Relaxed structures: MgCl2 on PtSe2

In the stack, the two sheets are strained by up to about 3% to share a cell.

The stack (Cl14Mg7Pt7Se14), relaxed in r2SCAN+rVV10:
42
Lattice="9.6696 0 0 -4.8348 8.3741 0 0 0 22.8319" pbc="T T F"
Se 4.144 0.797 6.979
Se 0.688 1.993 6.98
Se 6.906 3.192 6.978
Se 3.453 4.384 6.978
Se 0.001 5.584 6.978
Se -3.453 6.78 6.982
Se 2.764 7.974 6.98
Pt 0 -0.001 8.327
Pt 6.217 1.196 8.322
Pt 2.761 2.391 8.323
Pt -0.691 3.591 8.324
Pt 5.524 4.786 8.325
Pt 2.073 5.98 8.325
Pt -1.381 7.178 8.325
Se 2.074 0.395 9.672
Se 8.29 1.602 9.667
Se 4.83 2.789 9.658
Se 1.379 3.986 9.673
Se -2.074 5.186 9.671
Se 4.141 6.379 9.674
Se 0.697 7.574 9.666
Cl 7.902 0.564 13.1
Cl 1.691 1.769 13.096
Cl 5.15 2.963 13.116
Cl -1.067 4.154 13.093
Cl 2.385 5.357 13.092
Cl 5.837 6.55 13.092
Cl -0.389 7.747 13.097
Mg 0.303 0.168 14.46
Mg 3.767 1.355 14.461
Mg 7.212 2.579 14.463
Mg 1.006 3.758 14.457
Mg 4.455 4.946 14.467
Mg -1.765 6.154 14.459
Mg 1.694 7.36 14.455
Cl 5.837 0.967 15.824
Cl -0.381 2.163 15.819
Cl 3.074 3.358 15.823
Cl 6.529 4.56 15.826
Cl 0.311 5.754 15.817
Cl 3.764 6.947 15.821
Cl -2.455 8.145 15.821
